Relaxed structures from a DFT study of GaEt3 adsorbed on bare TiN(100)

They can include metastable forms and reference structures, such as a clean host or a free molecule. Learned potentials proposed many of the starting structures, and made any amorphous part.

A slab (C6GaH15N52Ti52), relaxed in r2SCAN+rVV10 with the first 52 atoms held:
126
Lattice="10.77 0 0 0 10.77 0 0 0 27" pbc="T T F"
N 0 0 5
Ti 2.071 0.414 5
N 4.142 0.828 5
Ti 6.213 1.243 5
N 8.285 1.657 5
Ti 10.356 2.071 5
N 1.657 2.485 5
Ti 3.728 2.9 5
N 5.799 3.314 5
Ti 7.87 3.728 5
N 9.941 4.142 5
Ti 1.243 4.557 5
N 3.314 4.971 5
Ti 5.385 5.385 5
N 7.456 5.799 5
Ti 9.527 6.213 5
N 0.828 6.628 5
Ti 2.9 7.042 5
N 4.971 7.456 5
Ti 7.042 7.87 5
N 9.113 8.285 5
Ti 0.414 8.699 5
N 2.485 9.113 5
Ti 4.557 9.527 5
N 6.628 9.941 5
Ti 8.699 10.356 5
Ti 0 0 7.112
N 2.071 0.414 7.112
Ti 4.142 0.828 7.112
N 6.213 1.243 7.112
Ti 8.285 1.657 7.112
N 10.356 2.071 7.112
Ti 1.657 2.485 7.112
N 3.728 2.9 7.112
Ti 5.799 3.314 7.112
N 7.87 3.728 7.112
Ti 9.941 4.142 7.112
N 1.243 4.557 7.112
Ti 3.314 4.971 7.112
N 5.385 5.385 7.112
Ti 7.456 5.799 7.112
N 9.527 6.213 7.112
Ti 0.828 6.628 7.112
N 2.9 7.042 7.112
Ti 4.971 7.456 7.112
N 7.042 7.87 7.112
Ti 9.113 8.285 7.112
N 0.414 8.699 7.112
Ti 2.485 9.113 7.112
N 4.557 9.527 7.112
Ti 6.628 9.941 7.112
N 8.699 10.356 7.112
Ti 2.058 0.406 9.23
N 4.141 0.828 9.236
Ti 6.218 1.246 9.215
N 8.288 1.653 9.239
Ti 10.357 2.055 9.225
N 1.657 2.486 9.236
Ti 3.733 2.898 9.214
N 5.801 3.312 9.235
Ti 7.869 3.728 9.216
N 9.942 4.142 9.238
Ti 1.243 4.563 9.223
N 3.313 4.972 9.235
Ti 5.384 5.38 9.215
N 7.457 5.799 9.234
Ti 9.529 6.231 9.228
N 0.825 6.632 9.242
Ti 2.89 7.045 9.218
N 4.972 7.456 9.233
Ti 7.056 7.872 9.22
N 9.113 8.287 9.244
N 2.479 9.112 9.238
Ti 4.549 9.528 9.219
N 6.63 9.942 9.237
Ti 8.717 10.345 9.242
N 0 10.768 9.246
Ti 0.4 8.707 9.27
Ti 4.141 0.835 11.224
Ti 8.28 1.656 11.231
Ti 1.667 2.505 11.223
Ti 5.8 3.311 11.227
Ti 9.938 4.136 11.224
Ti 3.323 4.973 11.224
Ti 7.453 5.782 11.221
Ti 0.844 6.588 11.24
Ti 4.979 7.45 11.218
Ti 2.536 9.113 11.235
Ti 6.612 9.951 11.222
Ti 0.007 0.047 11.29
Ti 9.057 8.267 11.29
N 2.09 0.423 11.364
N 6.213 1.246 11.379
N 10.354 2.085 11.367
N 3.734 2.902 11.377
N 7.868 3.727 11.379
N 1.248 4.557 11.389
N 5.386 5.38 11.377
N 9.524 6.202 11.356
N 2.909 7.036 11.358
N 7.021 7.861 11.354
N 4.562 9.529 11.375
N 8.685 10.361 11.369
N 0.422 8.695 11.468
H 0.448 0.813 13.305
H 8.146 8.103 13.322
Ga 0.051 8.855 13.539
H 3.281 8.821 13.565
H 8.686 0.448 13.93
H 9.495 5.938 13.91
H 1.661 6.835 13.903
C 0.065 0.067 14.016
C 9.007 8.064 14.004
C 1.512 7.803 14.404
C 2.847 8.53 14.532
C 9.53 0.596 14.613
C 9.087 6.665 14.618
H 0.857 0.085 14.775
H 9.59 1.664 14.846
H 8.706 8.787 14.773
H 8.104 6.298 14.934
H 3.616 7.922 15.022
H 2.748 9.454 15.107
H 1.146 7.543 15.404
H 9.272 0.079 15.541
H 9.732 6.651 15.498

A slab (C6GaH15N52Ti52), relaxed in r2SCAN+rVV10 with the first 52 atoms held:
126
Lattice="10.77 0 0 0 10.77 0 0 0 27" pbc="T T F"
N 0 0 5
Ti 2.071 0.414 5
N 4.142 0.828 5
Ti 6.213 1.243 5
N 8.285 1.657 5
Ti 10.356 2.071 5
N 1.657 2.485 5
Ti 3.728 2.9 5
N 5.799 3.314 5
Ti 7.87 3.728 5
N 9.941 4.142 5
Ti 1.243 4.557 5
N 3.314 4.971 5
Ti 5.385 5.385 5
N 7.456 5.799 5
Ti 9.527 6.213 5
N 0.828 6.628 5
Ti 2.9 7.042 5
N 4.971 7.456 5
Ti 7.042 7.87 5
N 9.113 8.285 5
Ti 0.414 8.699 5
N 2.485 9.113 5
Ti 4.557 9.527 5
N 6.628 9.941 5
Ti 8.699 10.356 5
Ti 0 0 7.112
N 2.071 0.414 7.112
Ti 4.142 0.828 7.112
N 6.213 1.243 7.112
Ti 8.285 1.657 7.112
N 10.356 2.071 7.112
Ti 1.657 2.485 7.112
N 3.728 2.9 7.112
Ti 5.799 3.314 7.112
N 7.87 3.728 7.112
Ti 9.941 4.142 7.112
N 1.243 4.557 7.112
Ti 3.314 4.971 7.112
N 5.385 5.385 7.112
Ti 7.456 5.799 7.112
N 9.527 6.213 7.112
Ti 0.828 6.628 7.112
N 2.9 7.042 7.112
Ti 4.971 7.456 7.112
N 7.042 7.87 7.112
Ti 9.113 8.285 7.112
N 0.414 8.699 7.112
Ti 2.485 9.113 7.112
N 4.557 9.527 7.112
Ti 6.628 9.941 7.112
N 8.699 10.356 7.112
Ti 2.072 0.418 9.213
N 4.143 0.827 9.234
Ti 6.216 1.228 9.224
N 8.284 1.655 9.24
Ti 10.357 2.069 9.216
N 1.655 2.485 9.234
Ti 3.725 2.9 9.215
N 5.8 3.312 9.237
Ti 7.87 3.734 9.224
N 9.939 4.144 9.236
Ti 1.24 4.551 9.215
N 3.314 4.97 9.233
Ti 5.388 5.394 9.219
N 7.455 5.803 9.243
Ti 9.518 6.225 9.229
N 0.829 6.627 9.234
Ti 2.906 7.041 9.22
N 4.976 7.46 9.238
N 9.112 8.284 9.244
Ti 0.398 8.697 9.219
N 2.486 9.114 9.236
Ti 4.576 9.526 9.228
N 6.632 9.941 9.245
Ti 8.688 10.339 9.242
N 10.766 10.769 9.236
Ti 7.052 7.883 9.271
Ti 0.002 0.013 11.223
Ti 4.126 0.832 11.221
Ti 8.289 1.668 11.232
Ti 1.653 2.487 11.226
Ti 5.794 3.304 11.224
Ti 9.944 4.144 11.226
Ti 3.316 4.96 11.222
Ti 7.449 5.756 11.241
Ti 0.847 6.617 11.22
Ti 4.922 7.444 11.236
Ti 2.479 9.119 11.22
Ti 9.173 8.282 11.29
Ti 6.612 9.984 11.29
N 2.07 0.419 11.377
N 6.206 1.256 11.367
N 10.359 2.073 11.379
N 3.723 2.899 11.378
N 7.869 3.727 11.391
N 1.243 4.552 11.377
N 5.376 5.376 11.359
N 9.535 6.203 11.356
N 2.895 7.037 11.374
N 0.435 8.703 11.354
N 4.538 9.528 11.364
N 8.709 10.367 11.369
N 7.038 7.862 11.469
H 10.078 8.478 13.321
H 5.912 10.527 13.305
Ga 7.318 8.156 13.539
H 4.345 6.878 13.556
H 8.392 0.387 13.924
H 6.601 5.676 13.916
H 9.651 5.962 13.911
C 9.296 8.115 14.003
C 6.552 9.984 14.015
C 6.366 6.63 14.408
C 4.853 6.793 14.527
C 7.558 0.202 14.609
C 9.755 6.79 14.617
H 7.095 1.167 14.842
H 9.3 8.898 14.771
H 5.814 9.699 14.776
H 0.035 6.824 14.929
H 4.374 5.946 15.03
H 4.588 7.695 15.085
H 6.797 6.54 15.412
H 9.166 6.535 15.5
H 7.995 10.594 15.536

A slab (C6GaH15N52Ti52), relaxed in r2SCAN+rVV10 with the first 52 atoms held:
126
Lattice="10.77 0 0 0 10.77 0 0 0 27" pbc="T T F"
N 0 0 5
Ti 2.071 0.414 5
N 4.142 0.828 5
Ti 6.213 1.243 5
N 8.285 1.657 5
Ti 10.356 2.071 5
N 1.657 2.485 5
Ti 3.728 2.9 5
N 5.799 3.314 5
Ti 7.87 3.728 5
N 9.941 4.142 5
Ti 1.243 4.557 5
N 3.314 4.971 5
Ti 5.385 5.385 5
N 7.456 5.799 5
Ti 9.527 6.213 5
N 0.828 6.628 5
Ti 2.9 7.042 5
N 4.971 7.456 5
Ti 7.042 7.87 5
N 9.113 8.285 5
Ti 0.414 8.699 5
N 2.485 9.113 5
Ti 4.557 9.527 5
N 6.628 9.941 5
Ti 8.699 10.356 5
Ti 0 0 7.112
N 2.071 0.414 7.112
Ti 4.142 0.828 7.112
N 6.213 1.243 7.112
Ti 8.285 1.657 7.112
N 10.356 2.071 7.112
Ti 1.657 2.485 7.112
N 3.728 2.9 7.112
Ti 5.799 3.314 7.112
N 7.87 3.728 7.112
Ti 9.941 4.142 7.112
N 1.243 4.557 7.112
Ti 3.314 4.971 7.112
N 5.385 5.385 7.112
Ti 7.456 5.799 7.112
N 9.527 6.213 7.112
Ti 0.828 6.628 7.112
N 2.9 7.042 7.112
Ti 4.971 7.456 7.112
N 7.042 7.87 7.112
Ti 9.113 8.285 7.112
N 0.414 8.699 7.112
Ti 2.485 9.113 7.112
N 4.557 9.527 7.112
Ti 6.628 9.941 7.112
N 8.699 10.356 7.112
Ti 2.072 0.399 9.222
N 4.141 0.827 9.235
Ti 6.214 1.246 9.215
N 8.284 1.657 9.234
Ti 10.354 2.068 9.22
N 1.657 2.486 9.235
Ti 3.732 2.898 9.215
N 5.8 3.316 9.235
Ti 7.866 3.731 9.216
N 9.941 4.143 9.237
Ti 1.241 4.572 9.219
N 3.314 4.973 9.235
Ti 5.385 5.383 9.215
N 7.459 5.802 9.239
Ti 9.54 6.225 9.236
N 0.827 6.628 9.242
Ti 2.882 7.05 9.239
N 4.97 7.456 9.24
Ti 7.052 7.872 9.225
N 9.116 8.286 9.245
N 2.483 9.109 9.245
Ti 4.545 9.526 9.226
N 6.625 9.941 9.236
Ti 8.704 10.35 9.219
N 0.003 10.765 9.236
Ti 0.419 8.685 9.263
Ti 10.764 0.05 11.224
Ti 4.141 0.84 11.225
Ti 8.277 1.655 11.223
Ti 1.662 2.491 11.22
Ti 5.802 3.316 11.227
Ti 9.932 4.124 11.226
Ti 3.331 4.968 11.221
Ti 7.459 5.796 11.228
Ti 4.982 7.451 11.23
Ti 6.613 9.948 11.224
Ti 0.835 6.569 11.289
Ti 9.066 8.296 11.257
Ti 2.53 9.127 11.271
N 8.689 10.367 11.347
N 2.072 0.427 11.354
N 6.213 1.248 11.378
N 10.353 2.072 11.384
N 3.733 2.9 11.378
N 7.866 3.728 11.378
N 1.248 4.534 11.35
N 5.388 5.381 11.378
N 9.519 6.206 11.365
N 2.915 7.034 11.374
N 7.038 7.872 11.39
N 0.409 8.705 11.447
N 4.563 9.534 11.382
H 1.292 5.745 13.274
Ga 0.52 8.414 13.518
H 3.015 9.481 13.532
H 8.656 8.799 13.642
H 9.738 0.397 13.735
H 9.514 5.764 13.934
C 0.817 6.45 13.969
C 2.083 9.541 14.119
H 1.791 10.595 14.071
C 9.535 9.044 14.262
C 10.379 5.759 14.604
C 9.523 10.533 14.605
H 1.61 6.577 14.716
H 10.594 4.716 14.862
H 8.557 0.099 14.999
H 9.375 8.456 15.172
H 10.282 10.768 15.355
H 10.069 6.257 15.525
H 2.866 8.155 15.618
C 2.438 9.158 15.562
H 3.165 9.845 16.003
H 1.555 9.163 16.208

A slab (C6GaH15N52Ti52), relaxed in r2SCAN+rVV10 with the first 52 atoms held:
126
Lattice="10.77 0 0 0 10.77 0 0 0 27" pbc="T T F"
N 0 0 5
Ti 2.071 0.414 5
N 4.142 0.828 5
Ti 6.213 1.243 5
N 8.285 1.657 5
Ti 10.356 2.071 5
N 1.657 2.485 5
Ti 3.728 2.9 5
N 5.799 3.314 5
Ti 7.87 3.728 5
N 9.941 4.142 5
Ti 1.243 4.557 5
N 3.314 4.971 5
Ti 5.385 5.385 5
N 7.456 5.799 5
Ti 9.527 6.213 5
N 0.828 6.628 5
Ti 2.9 7.042 5
N 4.971 7.456 5
Ti 7.042 7.87 5
N 9.113 8.285 5
Ti 0.414 8.699 5
N 2.485 9.113 5
Ti 4.557 9.527 5
N 6.628 9.941 5
Ti 8.699 10.356 5
Ti 0 0 7.112
N 2.071 0.414 7.112
Ti 4.142 0.828 7.112
N 6.213 1.243 7.112
Ti 8.285 1.657 7.112
N 10.356 2.071 7.112
Ti 1.657 2.485 7.112
N 3.728 2.9 7.112
Ti 5.799 3.314 7.112
N 7.87 3.728 7.112
Ti 9.941 4.142 7.112
N 1.243 4.557 7.112
Ti 3.314 4.971 7.112
N 5.385 5.385 7.112
Ti 7.456 5.799 7.112
N 9.527 6.213 7.112
Ti 0.828 6.628 7.112
N 2.9 7.042 7.112
Ti 4.971 7.456 7.112
N 7.042 7.87 7.112
Ti 9.113 8.285 7.112
N 0.414 8.699 7.112
Ti 2.485 9.113 7.112
N 4.557 9.527 7.112
Ti 6.628 9.941 7.112
N 8.699 10.356 7.112
N 0 0 9.242
Ti 2.059 0.403 9.236
N 4.14 0.826 9.239
Ti 6.216 1.244 9.216
N 8.286 1.654 9.237
Ti 10.357 2.056 9.22
N 1.657 2.485 9.234
Ti 3.733 2.897 9.214
N 5.799 3.312 9.235
Ti 7.866 3.728 9.216
N 9.941 4.142 9.234
Ti 1.244 4.561 9.22
N 3.314 4.972 9.234
Ti 5.384 5.381 9.215
N 7.456 5.799 9.234
Ti 9.526 6.228 9.221
N 0.826 6.633 9.236
Ti 2.894 7.048 9.22
N 4.973 7.457 9.237
Ti 7.053 7.872 9.226
N 9.114 8.288 9.245
N 2.481 9.112 9.244
Ti 4.547 9.527 9.226
N 6.629 9.941 9.24
Ti 8.716 10.348 9.239
Ti 0.406 8.712 9.262
Ti 4.14 0.832 11.229
Ti 8.273 1.658 11.228
Ti 1.668 2.506 11.221
Ti 5.798 3.311 11.228
Ti 9.937 4.137 11.219
Ti 3.321 4.974 11.223
Ti 7.454 5.785 11.222
Ti 0.839 6.582 11.224
Ti 4.982 7.451 11.225
Ti 6.616 9.946 11.229
Ti 10.768 0.059 11.288
N 9.524 6.202 11.346
Ti 9.067 8.264 11.274
Ti 2.532 9.107 11.255
N 2.083 0.425 11.37
N 6.212 1.245 11.38
N 10.349 2.092 11.353
N 3.733 2.901 11.377
N 7.866 3.728 11.379
N 1.246 4.557 11.387
N 5.385 5.379 11.377
N 2.906 7.031 11.354
N 7.033 7.862 11.381
N 0.417 8.694 11.445
N 4.56 9.526 11.389
N 8.687 10.359 11.366
H 0.256 0.974 13.269
H 8.544 7.819 13.487
Ga 0.245 8.97 13.513
H 2.876 8.744 13.707
H 10.247 5.892 13.84
H 8.561 0.261 13.887
C 10.742 0.172 13.962
H 2.091 7.237 14.082
C 9.427 7.896 14.143
C 2.003 8.319 14.231
C 9.38 0.52 14.565
C 9.811 6.501 14.639
H 0.755 0.269 14.724
H 9.298 1.587 14.8
H 8.954 5.943 15.031
H 9.042 8.492 14.979
H 10.555 6.558 15.437
H 9.2 10.745 15.495
C 2.132 8.657 15.72
H 2.155 9.736 15.888
H 3.043 8.244 16.163
H 1.287 8.265 16.294

A slab (C6GaH15N52Ti52), relaxed in rev-vdW-DF2 with the first 52 atoms held:
126
Lattice="10.7851 0 0 0 10.7851 0 0 0 27.0378" pbc="T T F"
N 0 0 5.007
Ti 2.074 0.415 5.007
N 4.148 0.829 5.007
Ti 6.222 1.245 5.007
N 8.297 1.659 5.007
Ti 10.37 2.074 5.007
N 1.659 2.489 5.007
Ti 3.733 2.904 5.007
N 5.807 3.319 5.007
Ti 7.881 3.733 5.007
N 9.955 4.148 5.007
Ti 1.245 4.563 5.007
N 3.319 4.978 5.007
Ti 5.393 5.393 5.007
N 7.466 5.807 5.007
Ti 9.54 6.222 5.007
N 0.829 6.637 5.007
Ti 2.904 7.052 5.007
N 4.978 7.466 5.007
Ti 7.052 7.881 5.007
N 9.126 8.297 5.007
Ti 0.415 8.711 5.007
N 2.489 9.126 5.007
Ti 4.563 9.54 5.007
N 6.637 9.955 5.007
Ti 8.711 10.37 5.007
Ti 0 0 7.122
N 2.074 0.415 7.122
Ti 4.148 0.829 7.122
N 6.222 1.245 7.122
Ti 8.297 1.659 7.122
N 10.37 2.074 7.122
Ti 1.659 2.489 7.122
N 3.733 2.904 7.122
Ti 5.807 3.319 7.122
N 7.881 3.733 7.122
Ti 9.955 4.148 7.122
N 1.245 4.563 7.122
Ti 3.319 4.978 7.122
N 5.393 5.393 7.122
Ti 7.466 5.807 7.122
N 9.54 6.222 7.122
Ti 0.829 6.637 7.122
N 2.904 7.052 7.122
Ti 4.978 7.466 7.122
N 7.052 7.881 7.122
Ti 9.126 8.297 7.122
N 0.415 8.711 7.122
Ti 2.489 9.126 7.122
N 4.563 9.54 7.122
Ti 6.637 9.955 7.122
N 8.711 10.37 7.122
N 10.782 -0.001 9.25
Ti 2.075 0.418 9.223
N 4.149 0.828 9.247
Ti 6.225 1.23 9.234
Ti 10.37 2.073 9.225
N 1.657 2.488 9.248
Ti 3.73 2.904 9.225
Ti 7.88 3.738 9.232
N 9.953 4.15 9.25
Ti 1.242 4.559 9.224
N 3.319 4.977 9.247
Ti 5.395 5.4 9.229
Ti 9.532 6.233 9.239
N 0.83 6.637 9.247
Ti 2.909 7.051 9.228
N 4.982 7.47 9.25
Ti 0.4 8.71 9.229
N 2.489 9.127 9.249
Ti 4.581 9.54 9.237
N 8.296 1.657 9.253
N 5.808 3.316 9.25
N 7.465 5.811 9.255
Ti 7.062 7.894 9.277
N 9.125 8.295 9.256
N 6.641 9.955 9.257
Ti 8.701 10.354 9.251
Ti 0.002 0.013 11.238
Ti 4.132 0.833 11.236
Ti 8.3 1.67 11.245
Ti 1.656 2.49 11.242
Ti 5.803 3.31 11.239
Ti 9.958 4.15 11.24
Ti 3.32 4.968 11.237
Ti 0.847 6.627 11.234
Ti 4.934 7.455 11.247
Ti 2.484 9.132 11.235
Ti 7.46 5.768 11.253
Ti 9.179 8.294 11.301
Ti 6.622 9.993 11.3
N 2.073 0.419 11.392
N 6.216 1.257 11.381
N 10.373 2.076 11.393
N 3.728 2.903 11.392
N 7.88 3.733 11.404
N 1.244 4.559 11.392
N 5.384 5.384 11.375
N 9.548 6.212 11.374
N 2.9 7.047 11.389
N 0.435 8.714 11.369
N 4.546 9.541 11.379
N 8.72 10.381 11.387
N 7.047 7.873 11.481
H 10.101 8.506 13.345
H 5.915 10.552 13.327
H 4.337 6.909 13.623
Ga 7.334 8.175 13.597
H 6.596 5.682 13.943
H 9.717 5.982 13.946
H 8.381 0.434 13.966
C 9.33 8.139 14.049
C 6.549 10.015 14.059
C 6.369 6.634 14.459
C 4.855 6.808 14.596
C 7.55 0.223 14.66
C 9.802 6.815 14.662
H 9.335 8.932 14.818
H 5.797 9.726 14.816
H 7.073 1.185 14.914
H 0.072 6.864 14.985
H 4.373 5.951 15.1
H 4.601 7.711 15.173
H 6.82 6.529 15.461
H 9.207 6.543 15.546
H 8.005 10.62 15.584

A slab (C6GaH15N52Ti52), relaxed in vdW-DF2 with the first 52 atoms held:
126
Lattice="11.0371 0 0 0 11.0371 0 0 0 27.6696" pbc="T T F"
N 0 0 5.124
Ti 2.122 0.424 5.124
N 4.245 0.849 5.124
Ti 6.367 1.274 5.124
N 8.491 1.698 5.124
Ti 10.613 2.122 5.124
N 1.698 2.547 5.124
Ti 3.821 2.972 5.124
N 5.943 3.396 5.124
Ti 8.065 3.821 5.124
N 10.188 4.245 5.124
Ti 1.274 4.67 5.124
N 3.396 5.094 5.124
Ti 5.519 5.519 5.124
N 7.641 5.943 5.124
Ti 9.763 6.367 5.124
N 0.849 6.792 5.124
Ti 2.972 7.217 5.124
N 5.094 7.641 5.124
Ti 7.217 8.065 5.124
N 9.339 8.491 5.124
Ti 0.424 8.915 5.124
N 2.547 9.339 5.124
Ti 4.67 9.763 5.124
N 6.792 10.188 5.124
Ti 8.915 10.613 5.124
Ti 0 0 7.288
N 2.122 0.424 7.288
Ti 4.245 0.849 7.288
N 6.367 1.274 7.288
Ti 8.491 1.698 7.288
N 10.613 2.122 7.288
Ti 1.698 2.547 7.288
N 3.821 2.972 7.288
Ti 5.943 3.396 7.288
N 8.065 3.821 7.288
Ti 10.188 4.245 7.288
N 1.274 4.67 7.288
Ti 3.396 5.094 7.288
N 5.519 5.519 7.288
Ti 7.641 5.943 7.288
N 9.763 6.367 7.288
Ti 0.849 6.792 7.288
N 2.972 7.217 7.288
Ti 5.094 7.641 7.288
N 7.217 8.065 7.288
Ti 9.339 8.491 7.288
N 0.424 8.915 7.288
Ti 2.547 9.339 7.288
N 4.67 9.763 7.288
Ti 6.792 10.188 7.288
N 8.915 10.613 7.288
Ti 2.123 0.427 9.44
Ti 10.613 2.121 9.442
Ti 3.818 2.972 9.441
Ti 8.064 3.827 9.449
Ti 1.271 4.665 9.441
Ti 5.523 5.526 9.448
Ti 2.976 7.216 9.445
Ti 0.408 8.913 9.449
N 11.034 0 9.477
N 4.245 0.848 9.475
Ti 6.371 1.259 9.453
N 8.49 1.697 9.48
N 1.696 2.547 9.475
N 5.944 3.393 9.478
N 10.186 4.247 9.477
N 3.397 5.093 9.473
N 7.64 5.946 9.481
Ti 9.755 6.379 9.461
N 0.85 6.791 9.474
N 5.098 7.644 9.477
Ti 7.228 8.076 9.499
N 9.338 8.489 9.479
N 2.547 9.339 9.477
Ti 4.687 9.762 9.455
N 6.795 10.186 9.479
Ti 8.904 10.596 9.47
Ti 0.002 0.017 11.508
Ti 4.227 0.852 11.506
Ti 8.497 1.71 11.514
Ti 1.694 2.55 11.512
Ti 5.938 3.382 11.509
Ti 10.193 4.249 11.511
Ti 3.401 5.081 11.506
Ti 7.631 5.906 11.523
Ti 0.872 6.779 11.504
Ti 5.054 7.632 11.514
Ti 2.539 9.346 11.506
N 2.121 0.428 11.647
N 6.362 1.279 11.643
N 10.615 2.125 11.649
N 3.817 2.97 11.648
N 1.275 4.667 11.647
N 5.511 5.509 11.629
N 9.773 6.358 11.633
N 2.972 7.213 11.648
Ti 9.387 8.487 11.558
N 0.439 8.916 11.628
N 4.653 9.764 11.63
Ti 6.778 10.22 11.552
N 8.922 10.626 11.646
N 8.063 3.821 11.657
N 7.214 8.059 11.771
H 10.241 8.717 13.75
H 6.085 10.618 13.737
H 4.544 6.953 14.111
Ga 7.517 8.301 14.11
H 6.834 5.743 14.242
H 10.03 6.196 14.37
C 9.555 8.338 14.516
H 8.389 0.369 14.593
C 6.612 10.115 14.557
C 6.6 6.625 14.852
C 5.073 6.743 15.049
C 10.115 7.016 15.089
C 7.549 0.099 15.242
H 5.794 9.835 15.233
H 9.59 9.121 15.283
H 0.137 7.107 15.358
H 7.02 1.023 15.501
H 4.633 5.824 15.453
H 4.823 7.555 15.737
H 7.082 6.441 15.82
H 9.577 6.714 15.991
H 7.974 10.735 16.166
